Relaxed structures from a DFT study of an O vacancy near the interface of amorphous HfO2 on amorphous In2O3

They can include metastable forms and reference structures, such as a clean host or a free molecule. Learned potentials proposed many of the starting structures, and made any amorphous part.

A reaction's end (H2Hf40In52O157, charge +2), relaxed in r2SCAN:
251
Lattice="11 0 0 0 11 0 0 0 26.2338" pbc="T T T"
Hf 7.718 8.184 0.212
Hf 5.607 5.484 0.319
O 5.831 9.504 0.258
In 1.858 5.644 0.404
O 9.529 7.189 0.38
O 10.837 4.645 0.538
O 3.897 6.442 0.511
In 9.828 0.295 0.572
O 1.097 0.857 0.578
O 7.737 0.942 0.685
O 2.658 3.691 0.99
O 2.682 9.597 1.146
In 4.33 8.309 1.331
In 5.775 0.369 1.393
O 3.803 1.29 1.596
In 0.764 2.898 1.551
O 6.52 7.225 1.637
O 8.648 9.498 1.584
In 10.753 8.53 1.817
O 9.936 1.927 1.933
In 7.982 2.887 1.999
O 5.573 4.651 2.118
O 1.13 6.919 2.111
In 10.184 5.688 2.414
In 2.168 0.16 2.451
O 6.154 2.054 2.585
In 4.21 3.108 2.677
O 8.356 4.817 2.813
O 0.757 4.506 3.064
O 0.268 10.171 3.078
O 4.112 7.529 3.278
In 7.619 9.175 3.336
O 5.726 10.198 3.265
O 1.393 1.874 3.402
In 6.626 5.949 3.392
O 9.712 7.565 3.463
In 2.299 6.347 3.791
In 10.284 1.258 3.977
O 8.331 2.112 4.026
O 3.399 4.473 4.167
In 6.491 1.018 4.525
O 7.041 7.633 4.531
O 2.774 10.522 4.525
O 4.516 2.109 4.568
In 4.337 9.021 4.747
In 1.447 3.559 4.807
O 8.093 10.52 4.863
In 0.846 9.475 5.008
O 2.27 7.974 5.241
O 6.525 5.071 5.343
O 10.538 2.888 5.379
In 8.449 3.582 5.549
In 8.983 7.359 5.466
O 10.801 0.194 5.708
O 1.329 5.534 5.664
In 4.891 3.845 5.764
O 9.326 5.413 5.765
In 3.413 0.993 5.913
O 6.799 2.433 6.176
O 5.196 10.842 6.204
O 10.429 8.649 6.413
O 1.899 2.271 6.56
O 4.666 8.084 6.605
In 8.963 10.232 6.716
In 6.108 6.504 7.018
In 2.691 6.663 6.97
O 7.777 7.927 7.132
In 10.76 5.058 7.175
O 4.322 5.339 7.155
In 0.003 1.693 7.306
O 4.325 2.475 7.353
H 1.994 10.376 7.357
H 2.353 9.737 7.543
O 9.527 3.223 7.626
In 6.06 1.432 7.81
In 5.589 9.468 7.981
O 7.38 10.776 8.101
O 1.624 4.904 8.174
O 10.2 10.973 8.315
In 2.902 3.366 8.549
O 10.235 6.624 8.528
O 7.288 5.228 8.596
O 1.835 7.647 8.561
In 0.125 8.79 8.618
O 4.452 0.059 9
O 5.964 7.72 9.047
In 8.22 7.166 9.11
O 1.416 1.976 9.332
In 8.661 3.579 9.469
O 6.552 2.41 9.592
O 9.386 8.893 9.739
In 0.938 5.935 9.847
In 2.525 0.303 9.96
O 10.498 4.356 10.048
In 8.59 10.855 9.993
O 3.962 4.145 10.138
In 5.944 4.525 10.073
O 1.255 9.792 10.354
O 9.268 1.811 10.644
In 5.508 0.913 10.844
O 6.528 10.063 10.78
In 0.279 2.779 11.117
In 5.607 8.027 11.126
O 7.838 7.324 11.205
O 3.495 7.41 11.221
O 7.737 4.269 11.312
O 0.381 7.135 11.439
O 3.566 1.163 11.501
O 1.672 4.734 11.591
O 5.675 5.913 11.649
In 9.609 8.266 11.845
In 1.921 8.538 11.926
In 3.652 5.405 11.986
O 8.939 10.29 12.06
O 6.666 1.229 12.495
In 8.217 2.608 12.468
In 7.574 5.886 12.74
O 0.919 1.557 12.763
O 10.184 3.658 12.881
In 0.141 5.494 12.944
O 4.459 3.714 13.13
In 2.958 2.328 13.161
O 5.796 8.657 13.162
In 7.079 10.29 13.181
O 0.167 9.014 13.286
O 9.432 6.779 13.419
O 3.107 9.078 13.547
In 10.266 10.868 13.547
O 9.211 1.587 14.043
O 3.926 6.107 14.146
O 7.191 3.518 14.209
O 1.584 3.903 14.226
Hf 0.085 2.634 14.604
O 6.624 6.057 14.574
O 8.786 9.379 14.636
O 3.603 1.036 14.651
O 0.738 6.407 14.741
Hf 4.516 8.101 14.718
Hf 5.379 4.325 14.829
In 2.217 10.444 14.806
O 6.859 0.356 15.138
Hf 10.424 7.998 15.147
O 0.464 0.541 15.17
Hf 2.41 5.519 15.521
Hf 7.91 2.214 15.647
O 9.667 3.637 15.667
O 1.184 8.828 15.7
O 6.208 8.466 15.808
O 3.571 3.869 15.928
O 3.844 9.754 16.075
Hf 4.905 0.63 16.204
O 5.879 2.611 16.279
O 9.185 6.532 16.257
O 3.339 7.187 16.334
Hf 7.12 6.845 16.46
Hf 8.048 10.064 16.474
O 9.115 0.818 16.592
O 0.884 2.46 16.603
O 5.685 5.365 16.728
O 10.008 9.322 16.878
Hf 9.378 4.745 17.297
Hf 0.078 0.789 17.408
O 1.732 5.073 17.376
Hf 2.267 8.546 17.367
O 8.029 3.236 17.499
O 6.239 10.729 17.484
O 3.651 1.183 17.645
Hf 2.558 3.136 17.651
O 7.804 8.372 17.769
O 1.499 10.43 17.866
Hf 6.232 3.995 18.023
O 0.659 7.497 18.12
O 7.639 5.625 18.259
O 4.385 3.462 18.562
O 10.601 4.473 18.796
Hf 9.913 8.626 18.804
O 8.484 10.378 18.813
O 10.059 1.584 19.036
O 1.481 1.686 18.958
Hf 6.568 9.68 19.122
O 3.152 9.052 19.193
Hf 2.914 0.164 19.364
Hf 1.208 5.843 19.357
O 5.826 7.843 19.367
O 2.117 3.904 19.647
O 3.152 6.261 19.587
O 9.06 7.198 19.904
O 4.954 10.722 19.91
Hf 0.225 2.944 20.127
O 6.127 4.476 20.101
Hf 7.142 6.411 20.212
O 10.507 9.908 20.237
Hf 8.939 0.601 20.419
Hf 4.078 3.692 20.524
Hf 4.025 7.685 20.496
O 7.207 1.809 20.597
O 0.514 7.424 20.645
O 3.671 1.72 20.785
O 7.189 10.246 21.057
O 0.276 4.917 21.199
O 1.931 10.765 21.21
O 9.582 2.492 21.349
O 8.428 5.143 21.295
Hf 5.621 0.789 21.515
O 5.481 6.667 21.511
Hf 0.852 9.109 21.712
Hf 7.452 3.501 21.832
Hf 9.91 6.537 21.823
O 1.09 2.476 21.992
O 3.197 4.74 22.003
O 7.81 7.597 22.003
O 2.796 8.085 22.043
O 5.376 2.866 22.165
O 9.342 0.12 22.367
O 10.027 8.523 22.637
O 4.266 10.935 22.724
Hf 2.485 1.074 22.804
Hf 8.061 9.557 22.871
Hf 1.333 4.449 23.003
O 6.471 4.796 23.222
O 0.673 6.469 23.212
Hf 10.26 1.78 23.263
Hf 6.472 6.825 23.372
O 6.8 0.35 23.506
O 8.266 2.864 23.537
Hf 4.46 4.393 23.616
O 6.173 8.857 23.642
O 0.834 0.589 23.819
O 2.999 2.829 23.815
O 1.167 9.032 23.813
O 9.252 6.27 23.913
O 4.553 6.44 23.961
Hf 2.638 7.335 23.985
O 10.835 3.622 24.071
O 2.487 5.236 24.53
Hf 5.04 10.333 24.521
Hf 10.49 7.861 24.667
O 8.603 8.98 24.783
O 3.155 0.434 24.861
O 3.537 8.922 24.934
O 9.357 1.139 24.978
Hf 7.418 1.781 25.061
In 9.355 4.641 25.211
O 6.894 6.593 25.413
O 4.948 3.896 25.53
Hf 1.79 10.11 25.529
O 5.481 1.145 25.573
O 1.286 7.392 25.622
In 3.521 2.242 25.876
O 7.787 3.631 26.163
O 10.868 9.549 26.172

A reaction's end (H2Hf40In52O157, charge +2), relaxed in HSE06:
251
Lattice="11 0 0 0 11 0 0 0 26.2338" pbc="T T T"
O 7.791 3.697 0.024
Hf 7.705 8.091 0.218
O 9.555 7.126 0.256
O 5.819 9.38 0.343
O 0.036 4.53 0.43
Hf 5.775 5.352 0.365
In 1.876 5.601 0.396
O 4.016 6.277 0.499
In 9.808 0.23 0.611
O 1.026 0.826 0.607
O 7.717 0.871 0.746
O 2.741 3.612 1.022
In 4.116 8.224 1.126
O 2.673 9.669 1.103
In 5.729 0.281 1.43
In 0.779 2.883 1.461
O 3.772 1.203 1.642
O 6.768 6.895 1.578
In 10.792 8.215 1.728
O 8.693 9.312 1.658
O 9.89 1.977 1.887
O 1.599 7.131 1.97
In 7.917 2.861 2.063
O 5.635 4.523 2.189
In 2.097 0.102 2.49
O 6.113 1.959 2.65
In 4.218 3.003 2.714
O 1.075 4.667 2.985
O 0.253 10.025 3.038
O 8.35 4.65 3.223
O 4.365 7.507 3.151
O 5.72 10.193 3.347
O 1.324 1.868 3.358
In 6.602 5.932 3.44
In 7.611 9.287 3.367
In 2.614 6.242 3.528
In 10.289 5.312 3.782
O 10.315 7.455 3.817
In 10.246 1.446 3.893
O 8.238 1.95 4.081
O 3.489 4.442 4.223
O 7.349 7.592 4.399
In 6.377 0.958 4.599
O 2.661 10.35 4.581
O 4.34 2.007 4.656
In 0.82 8.874 4.674
In 4.326 8.954 4.688
O 10.397 3.365 4.8
In 1.548 3.527 4.773
O 8.046 10.444 5.002
O 2.439 7.67 5.114
In 8.281 3.642 5.4
O 6.394 5.124 5.415
O 1.085 5.438 5.679
In 8.993 7.515 5.659
H 0.496 0.182 5.75
O 10.633 0.602 5.768
In 4.843 3.752 5.821
O 9.231 5.505 5.779
In 3.288 0.826 6.087
O 6.694 2.507 6.173
O 5.255 10.884 6.225
O 1.75 2.293 6.444
O 10.531 8.851 6.378
O 4.842 8.073 6.497
In 9.038 10.386 6.771
In 2.531 6.507 6.92
In 6.023 6.423 7.144
In 10.67 4.973 7.216
O 4.207 5.26 7.217
O 7.728 8.025 7.221
O 4.219 2.401 7.428
O 9.567 3.12 7.474
H 2.333 10.911 7.592
In 0.181 1.77 7.719
In 6.033 1.407 7.794
In 5.813 9.403 7.847
O 7.501 10.854 8.138
O 1.593 4.893 8.193
O 10.34 10.97 8.359
O 10.168 6.594 8.459
O 1.768 7.592 8.485
In 3.011 3.529 8.629
O 7.285 5.224 8.602
In 0.265 8.952 8.652
O 4.744 10.974 8.949
In 8.246 7.182 9.138
O 5.961 7.691 9.063
O 1.538 2.052 9.373
In 8.644 3.48 9.389
O 6.608 2.438 9.531
In 2.706 0.242 9.581
O 10.512 4.249 9.837
In 0.836 5.975 9.813
O 9.493 8.893 9.754
In 8.646 10.812 10.063
O 4.051 4.168 10.234
In 6.024 4.531 10.16
O 1.428 9.831 10.294
O 9.313 1.786 10.597
In 5.629 0.833 10.759
O 6.643 9.998 10.828
In 0.361 2.877 11.136
In 5.63 8.005 11.142
O 7.895 7.309 11.211
O 3.658 1.046 11.26
O 7.817 4.267 11.287
O 3.529 7.416 11.256
O 0.414 7.174 11.435
O 1.643 4.791 11.524
O 5.718 5.912 11.711
In 9.646 8.268 11.88
In 1.954 8.588 11.895
In 3.65 5.431 12.006
O 8.957 10.278 12.126
O 6.702 1.233 12.433
In 8.267 2.601 12.437
O 1.115 1.76 12.764
O 10.203 3.696 12.816
In 7.636 5.869 12.753
In 3.167 2.14 12.946
In 0.207 5.527 13.008
O 4.402 3.72 13.128
O 5.776 8.678 13.161
In 7.05 10.293 13.164
O 0.165 9.035 13.305
O 9.474 6.764 13.426
O 3.089 9.102 13.537
In 10.147 10.784 13.748
O 9.262 1.62 14.012
O 7.172 3.478 14.158
O 3.965 6.113 14.169
O 1.462 4.125 14.284
O 3.684 0.998 14.574
Hf 0.149 2.675 14.557
O 6.702 6.004 14.585
Hf 4.489 8.131 14.729
O 8.773 9.344 14.679
Hf 5.377 4.328 14.82
O 0.795 6.539 14.757
In 2.229 10.472 14.791
O 6.884 0.353 15.118
O 0.503 0.581 15.126
Hf 10.448 7.999 15.195
Hf 2.418 5.546 15.539
Hf 7.93 2.232 15.615
O 9.665 3.631 15.641
O 1.169 8.923 15.73
O 6.183 8.44 15.799
O 3.563 3.881 15.921
O 3.839 9.786 16.067
Hf 4.912 0.642 16.201
O 5.885 2.619 16.254
O 9.198 6.532 16.274
O 3.322 7.244 16.328
Hf 7.121 6.841 16.454
Hf 8.042 10.075 16.505
O 9.133 0.819 16.559
O 0.898 2.473 16.575
O 5.678 5.362 16.708
O 9.998 9.339 16.911
Hf 9.377 4.733 17.276
Hf 0.081 0.823 17.412
O 1.731 5.087 17.38
Hf 2.247 8.582 17.376
O 8.018 3.237 17.469
O 6.239 10.738 17.475
O 3.63 1.188 17.615
Hf 2.554 3.156 17.644
O 7.787 8.382 17.765
O 1.471 10.453 17.91
Hf 6.222 3.993 18.007
O 0.645 7.51 18.099
O 7.626 5.618 18.241
O 4.381 3.451 18.559
O 10.595 4.466 18.777
Hf 9.908 8.63 18.829
O 8.462 10.389 18.823
O 1.475 1.718 18.942
O 10.059 1.579 19.045
Hf 6.553 9.695 19.132
O 3.16 9.089 19.18
Hf 1.19 5.848 19.344
Hf 2.9 0.19 19.372
O 5.817 7.866 19.367
O 2.112 3.921 19.641
O 3.118 6.304 19.561
O 9.02 7.21 19.907
O 4.951 10.754 19.905
Hf 0.216 2.953 20.134
O 6.117 4.466 20.081
Hf 7.124 6.405 20.202
O 10.477 9.923 20.257
Hf 8.931 0.601 20.442
Hf 4.073 3.686 20.526
Hf 4.005 7.704 20.477
O 7.196 1.807 20.626
O 0.46 7.443 20.606
O 3.652 1.717 20.794
O 7.168 10.254 21.072
O 0.257 4.917 21.18
O 1.907 10.776 21.213
O 8.404 5.141 21.286
O 9.578 2.477 21.36
Hf 5.605 0.795 21.524
O 5.452 6.662 21.462
Hf 0.829 9.11 21.706
Hf 9.882 6.532 21.822
Hf 7.419 3.507 21.851
O 1.077 2.482 22.001
O 3.173 4.708 21.995
O 7.782 7.584 22.019
O 2.767 8.112 22.01
O 5.352 2.862 22.153
O 9.31 0.12 22.395
O 10.005 8.517 22.627
O 4.256 10.943 22.745
Hf 2.46 1.082 22.817
Hf 8.039 9.549 22.893
Hf 1.3 4.444 22.993
O 0.701 6.487 23.145
O 6.419 4.807 23.189
Hf 10.214 1.794 23.295
Hf 6.388 6.834 23.338
O 8.184 2.797 23.544
O 6.779 0.334 23.574
Hf 4.417 4.392 23.632
O 6.133 8.863 23.626
O 0.81 0.617 23.85
O 2.993 2.813 23.836
O 1.156 9.055 23.803
O 9.309 6.241 23.91
O 4.476 6.454 23.874
Hf 2.588 7.327 23.95
O 10.755 3.654 24.015
O 2.475 5.218 24.51
Hf 5.015 10.314 24.528
Hf 10.47 7.862 24.645
O 8.576 8.966 24.788
O 3.14 0.432 24.867
O 9.336 1.154 25.04
O 3.511 8.891 24.983
Hf 7.404 1.762 25.106
O 6.85 6.579 25.343
In 9.446 4.734 25.357
O 5.028 3.814 25.493
Hf 1.732 10.144 25.525
O 5.477 1.066 25.645
O 1.265 7.346 25.58
In 3.575 2.212 25.894
O 10.85 9.499 26.202

A reaction's end (H2Hf40In52O157, charge +2), relaxed in HSE06:
251
Lattice="11 0 0 0 11 0 0 0 26.2338" pbc="T T T"
O 10.898 9.538 0.023
Hf 7.729 8.18 0.223
Hf 5.535 5.586 0.301
O 9.531 7.206 0.297
O 5.822 9.522 0.289
O 0.013 4.571 0.398
In 9.871 0.282 0.623
O 1.085 0.9 0.582
In 1.788 5.717 0.573
O 3.845 6.529 0.561
O 7.776 0.875 0.735
O 2.731 3.72 1.009
O 2.757 9.724 1.113
In 5.76 0.424 1.383
In 4.296 8.378 1.39
In 0.779 2.95 1.462
O 3.809 1.33 1.604
O 6.501 7.218 1.618
O 8.685 9.358 1.686
O 9.954 1.982 1.937
In 10.724 8.344 1.867
In 8.014 2.901 2.021
O 5.589 4.724 2.096
O 1.472 7.228 2.105
In 2.132 0.2 2.429
O 6.162 2.125 2.571
In 4.221 3.201 2.608
O 0.992 4.732 2.914
O 8.323 4.729 3.142
O 0.24 10.186 3.056
In 7.528 9.31 3.345
O 5.696 10.309 3.255
O 1.404 1.966 3.354
In 6.6 6.014 3.395
O 4.247 7.7 3.387
In 10.232 5.404 3.703
In 2.444 6.518 3.764
O 10.125 7.522 3.808
In 10.333 1.439 3.971
O 8.304 2.021 4.068
O 3.448 4.654 4.178
In 6.412 1.079 4.505
O 4.407 2.266 4.497
O 7.207 7.668 4.457
O 2.683 10.557 4.528
In 1.569 3.658 4.691
O 10.448 3.419 4.84
In 4.335 9.179 4.882
In 0.771 9.453 4.934
O 7.979 10.498 4.952
O 2.295 8.022 5.33
In 8.295 3.672 5.403
O 6.43 5.207 5.379
O 1.165 5.585 5.602
In 8.933 7.544 5.632
O 10.78 0.404 5.724
O 9.241 5.53 5.74
In 3.315 1.108 5.796
In 4.845 3.926 5.753
O 5.134 0.046 6.04
O 6.688 2.563 6.135
O 1.775 2.374 6.419
O 10.414 8.823 6.478
O 4.811 8.31 6.714
In 9.04 10.495 6.676
In 2.51 6.639 6.97
In 10.696 4.963 7.115
O 4.2 5.42 7.131
In 5.988 6.554 7.062
O 4.222 2.525 7.296
O 7.682 7.885 7.265
H 1.98 10.356 7.325
O 9.595 3.097 7.438
In 0.145 1.657 7.515
H 2.485 9.812 7.46
In 5.947 1.401 7.688
O 7.444 10.878 8.02
O 1.57 4.886 8.131
In 5.839 9.39 8.244
O 10.276 10.943 8.383
O 10.178 6.53 8.456
In 2.924 3.45 8.559
O 7.341 5.069 8.61
O 1.733 7.592 8.6
In 0.115 8.832 8.636
O 4.474 0.056 8.887
In 8.223 7.016 9.14
O 5.92 7.457 9.112
O 1.5 1.944 9.274
In 8.633 3.418 9.347
O 6.533 2.337 9.494
In 0.813 5.892 9.809
O 9.395 8.809 9.763
In 2.595 0.256 9.893
O 10.486 4.194 9.865
In 8.602 10.762 9.997
In 5.985 4.453 10.093
O 3.998 4.108 10.15
O 1.319 9.778 10.338
O 6.504 9.898 10.352
O 9.266 1.722 10.595
In 5.581 0.78 10.711
In 0.284 2.806 11.129
O 7.849 7.2 11.217
In 5.608 7.857 11.151
O 7.766 4.144 11.281
O 3.491 7.333 11.28
O 3.674 1.024 11.434
O 0.362 7.085 11.437
O 1.618 4.705 11.519
O 5.686 5.784 11.702
In 9.585 8.186 11.872
In 1.9 8.491 11.896
In 3.624 5.331 11.972
O 8.843 10.177 12.095
O 6.718 1.018 12.368
In 8.204 2.484 12.422
O 1.047 1.656 12.72
In 7.632 5.73 12.735
O 10.167 3.637 12.836
In 0.177 5.46 12.999
In 3.067 2.169 13.066
O 4.403 3.667 13.125
O 5.725 8.693 13.066
O 0.119 8.968 13.288
In 7.066 10.204 13.34
O 9.44 6.697 13.426
O 3.042 9.07 13.519
In 10.148 10.742 13.66
O 9.229 1.546 14.005
O 7.148 3.366 14.144
O 3.939 6.066 14.146
O 1.496 4.008 14.245
O 3.64 0.977 14.636
Hf 0.107 2.619 14.558
O 6.696 5.91 14.558
Hf 4.438 8.074 14.683
O 8.765 9.336 14.69
Hf 5.376 4.268 14.82
O 0.762 6.446 14.765
In 2.206 10.432 14.796
O 0.472 0.536 15.103
O 6.88 0.324 15.164
Hf 10.43 7.946 15.2
Hf 2.413 5.489 15.527
Hf 7.928 2.186 15.641
O 9.654 3.58 15.653
O 6.156 8.382 15.663
O 1.154 8.87 15.727
O 3.566 3.834 15.913
O 3.819 9.739 16.075
Hf 4.902 0.606 16.234
O 5.885 2.581 16.27
O 9.165 6.484 16.254
O 3.313 7.198 16.296
Hf 7.096 6.813 16.426
O 9.155 0.779 16.585
O 0.918 2.441 16.561
Hf 8.066 10.036 16.556
O 5.672 5.33 16.702
O 9.959 9.178 16.937
Hf 9.362 4.712 17.289
Hf 0.1 0.823 17.429
O 1.761 5.05 17.382
Hf 2.286 8.565 17.366
O 8.014 3.208 17.484
O 6.248 10.722 17.499
O 3.634 1.148 17.645
Hf 2.568 3.123 17.658
O 7.628 8.353 17.719
O 1.446 10.408 17.926
Hf 6.227 3.981 18.021
O 0.708 7.47 18.101
O 7.625 5.601 18.245
O 4.392 3.427 18.564
O 10.608 4.461 18.767
O 8.506 10.309 18.825
O 1.485 1.695 18.946
Hf 10.041 8.602 18.913
O 10.066 1.579 19.035
Hf 6.566 9.656 19.145
O 3.165 9.052 19.194
Hf 1.22 5.828 19.348
Hf 2.913 0.154 19.406
O 5.804 7.846 19.437
O 2.128 3.899 19.642
O 3.145 6.275 19.593
O 9.013 7.232 19.895
O 4.958 10.718 19.927
Hf 0.231 2.95 20.14
O 6.116 4.475 20.088
Hf 7.125 6.404 20.228
O 10.53 9.954 20.297
Hf 8.946 0.589 20.432
Hf 4.088 3.675 20.535
Hf 4.01 7.678 20.532
O 7.215 1.805 20.609
O 0.441 7.484 20.58
O 3.667 1.704 20.795
O 7.199 10.25 21.059
O 0.286 4.939 21.164
O 1.946 10.753 21.237
O 9.601 2.471 21.341
O 8.423 5.144 21.293
Hf 5.636 0.78 21.534
O 5.46 6.651 21.541
Hf 7.441 3.498 21.848
Hf 9.891 6.548 21.843
Hf 0.858 9.108 21.765
O 1.107 2.487 21.991
O 3.209 4.73 21.992
O 7.801 7.587 22.015
O 5.375 2.861 22.147
O 2.763 8.072 22.06
O 9.324 0.129 22.381
O 10.011 8.528 22.647
O 4.275 10.949 22.743
Hf 2.503 1.095 22.82
Hf 8.047 9.568 22.895
Hf 1.33 4.474 23.002
O 6.462 4.792 23.214
O 0.679 6.494 23.159
Hf 10.257 1.785 23.276
Hf 6.472 6.819 23.389
O 6.799 0.322 23.526
O 8.232 2.778 23.511
Hf 4.442 4.41 23.633
O 6.166 8.848 23.654
O 0.851 0.601 23.822
O 3.016 2.841 23.831
O 1.148 9.043 23.846
O 9.267 6.276 23.919
O 10.777 3.659 23.981
O 4.57 6.442 24.041
Hf 2.616 7.327 24.033
O 2.495 5.245 24.5
Hf 5.043 10.333 24.546
Hf 10.471 7.889 24.693
O 8.597 9.027 24.804
O 3.172 0.47 24.877
O 3.514 8.951 24.923
O 9.403 1.131 25.014
Hf 7.476 1.769 25.103
In 9.451 4.716 25.299
O 6.909 6.596 25.419
O 4.98 3.93 25.541
Hf 1.787 10.151 25.538
O 5.518 1.164 25.584
O 1.255 7.353 25.609
In 3.565 2.273 25.883
O 7.927 3.58 26.191
